Relaxed structures: Pbcn AlTaO4(010) on P63mc AlN(10-10)

2 cells of AlTaO4(010) on 3 of AlN(10-10), with [001] along [0001]; the film is strained by +4.7% and +4.2% in the plane and −2.9% along its normal. The learned potential PET-MAD placed the film on the substrate, for up to three pairs of terminations. DFT then relaxed up to 6 Å on each side of the interface, with the rest of the substrate held and the rest of the film rigid, and the same atoms of each slab alone.

The interface (58 Al, 42 N, 64 O and 16 Ta atoms), relaxed in r2SCAN+rVV10:
180
Lattice="0 4.9718 0 -9.3047 0 0 0 0 53.76" pbc="T T F"
N -6.205 3.088 7.21
N -3.103 3.088 7.21
N -0.002 3.088 7.21
Al -6.206 4.838 7.406
Al -3.104 4.838 7.406
Al -0.003 4.838 7.406
N -7.756 0.605 8.039
N -4.655 0.605 8.039
N -1.553 0.605 8.039
Al -7.755 2.504 7.976
Al -4.653 2.504 7.976
Al -1.552 2.504 7.976
N -7.755 3.065 9.849
N -4.654 3.065 9.849
N -1.552 3.065 9.849
Al -7.755 4.949 9.885
Al -4.654 4.949 9.885
Al -1.552 4.949 9.885
N -6.205 0.586 10.735
N -3.103 0.586 10.735
N -0.002 0.586 10.735
Al -6.204 2.49 10.731
Al -3.103 2.49 10.731
Al -0.001 2.49 10.731
N -6.203 3.066 12.53
N -3.102 3.066 12.53
N 0 3.066 12.53
Al -6.203 4.963 12.53
Al -3.102 4.963 12.53
Al 0 4.963 12.53
N -7.754 0.58 13.425
N -4.652 0.58 13.425
N -1.551 0.58 13.425
Al -7.754 2.478 13.425
Al -4.652 2.478 13.425
Al -1.551 2.478 13.425
N -7.754 3.066 15.216
N -4.652 3.066 15.216
N -1.551 3.066 15.216
Al -7.754 4.963 15.216
Al -4.652 4.963 15.216
Al -1.551 4.963 15.216
N -6.203 0.58 16.111
N -3.102 0.58 16.111
N 0 0.58 16.111
Al -6.203 2.478 16.111
Al -3.102 2.478 16.111
Al 0 2.478 16.111
N -6.203 3.066 17.902
N -3.102 3.066 17.902
N 0 3.066 17.902
Al -6.203 4.963 17.902
Al -3.102 4.963 17.902
Al 0 4.963 17.902
N -7.754 0.58 18.797
N -4.652 0.58 18.797
N -1.551 0.58 18.797
Al -7.754 2.478 18.797
Al -4.652 2.478 18.797
Al -1.551 2.478 18.797
Al -4.673 0.001 20.584
N -7.751 3.06 20.602
N -4.673 3.08 20.575
N -1.544 3.063 20.596
Al -7.743 4.962 20.604
Al -1.546 4.965 20.587
N -3.126 0.601 21.424
Al -3.121 2.488 21.446
N -9.289 0.554 21.477
Al -9.302 2.446 21.497
Al -6.198 2.491 21.493
N -6.196 0.59 21.551
Al -3.078 0.026 23.204
N -3.142 3.118 23.215
N -9.3 3.008 23.326
N -6.191 3.103 23.298
Al -0.048 4.903 23.285
Al -6.184 0.03 23.379
N -1.576 0.547 24.015
Al -7.714 2.428 24.128
Al -1.632 2.355 24.053
N -7.803 0.534 24.2
Al -4.627 2.584 24.17
N -4.571 0.712 24.257
O -2.242 2.397 25.768
O -4.783 3.54 25.807
O -7.235 2.309 25.919
Al -3.941 0.215 25.957
Al -8.232 0.507 26.025
O -0.09 4.069 26.079
Ta -1.246 3.132 27.109
Ta -6.031 3.019 27.225
O -4.687 1.289 27.26
O -9.242 1.442 27.331
O -7.184 4.698 27.314
O -2.695 4.675 27.251
O -6.987 2.176 28.733
O -2.356 2.201 28.724
O -4.937 3.863 28.685
O -0.233 3.951 28.796
Ta -8.336 0.544 28.937
Ta -3.583 0.657 28.864
O -4.874 1.413 30.103
O -0.238 1.446 30.125
Al -5.939 3.064 30.083
Al -1.323 3.074 30.088
O -7.031 4.692 30.119
O -2.381 4.692 30.089
Al -5.96 0.575 31.439
Al -1.308 0.575 31.439
O -7.05 2.205 31.391
O -2.398 2.205 31.391
O -4.871 3.917 31.391
O -0.219 3.917 31.391
Ta -8.285 3.061 32.605
Ta -3.632 3.061 32.605
O -4.933 1.433 32.803
O -0.281 1.433 32.803
O -6.988 4.687 32.803
O -2.336 4.687 32.803
O -7.262 2.201 34.177
O -2.609 2.201 34.177
O -4.664 3.92 34.178
O -0.011 3.92 34.178
Ta -5.961 0.573 34.376
Ta -1.308 0.573 34.376
Al -8.287 3.061 35.542
Al -3.634 3.061 35.542
O -4.722 1.429 35.587
O -0.07 1.429 35.587
O -7.196 4.689 35.591
O -2.544 4.689 35.591
Al -8.287 0.575 36.905
Al -3.634 0.575 36.905
O -7.197 2.204 36.855
O -2.544 2.204 36.855
O -4.723 3.915 36.857
O -0.071 3.915 36.857
Ta -5.962 3.064 38.07
Ta -1.31 3.064 38.07
O -4.662 1.433 38.269
O -0.01 1.433 38.269
O -7.259 4.688 38.269
O -2.607 4.688 38.269
O -6.987 2.202 39.642
O -2.335 2.202 39.642
O -4.932 3.918 39.642
O -0.28 3.918 39.642
Ta -8.285 0.58 39.841
Ta -3.632 0.58 39.841
Al -5.959 3.061 41.007
Al -1.306 3.061 41.007
O -4.87 1.432 41.056
O -0.218 1.432 41.056
O -7.051 4.691 41.054
O -2.398 4.691 41.054
O -7.042 2.205 42.319
O -2.39 2.205 42.319
O -4.879 3.917 42.321
O -0.227 3.917 42.321
Al -5.961 0.573 42.417
Al -1.309 0.573 42.417
Ta -8.291 3.051 43.475
Ta -3.638 3.051 43.475
O -4.935 1.473 43.747
O -0.283 1.473 43.747
O -6.981 4.653 43.752
O -2.329 4.653 43.752
O -7.309 2.106 45.124
O -2.657 2.106 45.124
O -9.273 4.014 45.127
O -4.62 4.014 45.127
Ta -5.968 0.565 45.441
Ta -1.316 0.565 45.441
Al -8.293 3.056 46.259
Al -3.641 3.056 46.259
O -4.887 1.69 46.558
O -0.235 1.69 46.558
O -7.049 4.424 46.563
O -2.397 4.424 46.563

The strained slab of Pbcn AlTaO4(010) alone (16 Al, 64 O and 16 Ta atoms), relaxed in r2SCAN+rVV10:
96
Lattice="0 4.9718 0 -9.3047 0 0 0 0 34.56" pbc="T T F"
O -7.101 1.902 6.939
O -2.449 1.902 6.939
O -4.932 4.15 6.978
O -0.28 4.15 6.978
Al -8.354 0.527 7.263
Al -3.701 0.528 7.263
Ta -6.052 2.997 8.069
Ta -1.399 2.997 8.07
O -9.297 1.511 8.414
O -4.644 1.511 8.414
O -7.338 4.585 8.398
O -2.686 4.585 8.398
O -6.968 2.218 9.736
O -2.315 2.219 9.736
O -4.935 3.969 9.797
O -0.282 3.969 9.797
Ta -8.369 0.511 10.04
Ta -3.717 0.51 10.04
Al -5.996 3.066 11.1
Al -1.343 3.066 11.1
O -4.909 1.445 11.2
O -0.257 1.446 11.2
O -7.059 4.705 11.195
O -2.407 4.705 11.195
Al -5.992 0.587 12.506
Al -1.34 0.587 12.506
O -7.082 2.217 12.457
O -2.429 2.217 12.457
O -4.903 3.929 12.457
O -0.25 3.929 12.457
Ta -8.316 3.073 13.671
Ta -3.664 3.073 13.671
O -4.965 1.445 13.87
O -0.312 1.445 13.87
O -7.02 4.7 13.869
O -2.368 4.7 13.869
O -7.293 2.214 15.243
O -2.641 2.214 15.243
O -4.695 3.932 15.244
O -0.043 3.932 15.244
Ta -5.992 0.585 15.442
Ta -1.34 0.585 15.442
Al -8.319 3.074 16.608
Al -3.666 3.074 16.608
O -4.754 1.441 16.654
O -0.102 1.441 16.654
O -7.228 4.701 16.657
O -2.576 4.701 16.657
O -7.228 2.216 17.922
O -2.576 2.216 17.922
O -4.755 3.927 17.923
O -0.102 3.927 17.923
Al -8.318 0.587 17.971
Al -3.666 0.587 17.971
Ta -5.994 3.076 19.136
Ta -1.342 3.076 19.136
O -4.694 1.445 19.336
O -0.041 1.445 19.336
O -7.291 4.701 19.335
O -2.638 4.701 19.335
O -7.019 2.214 20.708
O -2.366 2.214 20.708
O -4.964 3.931 20.709
O -0.312 3.931 20.709
Ta -8.316 0.592 20.908
Ta -3.664 0.592 20.908
O -4.902 1.444 22.123
O -0.25 1.444 22.123
Al -5.99 3.073 22.073
Al -1.338 3.073 22.073
O -7.082 4.703 22.121
O -2.43 4.703 22.121
O -7.074 2.217 23.386
O -2.422 2.217 23.386
O -4.911 3.929 23.387
O -0.258 3.929 23.387
Al -5.993 0.585 23.483
Al -1.341 0.585 23.483
Ta -8.322 3.064 24.542
Ta -3.67 3.064 24.542
O -4.967 1.486 24.814
O -0.315 1.486 24.814
O -7.013 4.665 24.819
O -2.361 4.665 24.819
O -7.341 2.119 26.19
O -2.688 2.119 26.19
O -4.652 4.027 26.194
O 0 4.027 26.194
Ta -6 0.578 26.507
Ta -1.348 0.578 26.507
Al -8.325 3.068 27.325
Al -3.672 3.068 27.325
O -4.919 1.702 27.625
O -0.267 1.702 27.625
O -7.081 4.436 27.629
O -2.429 4.436 27.629
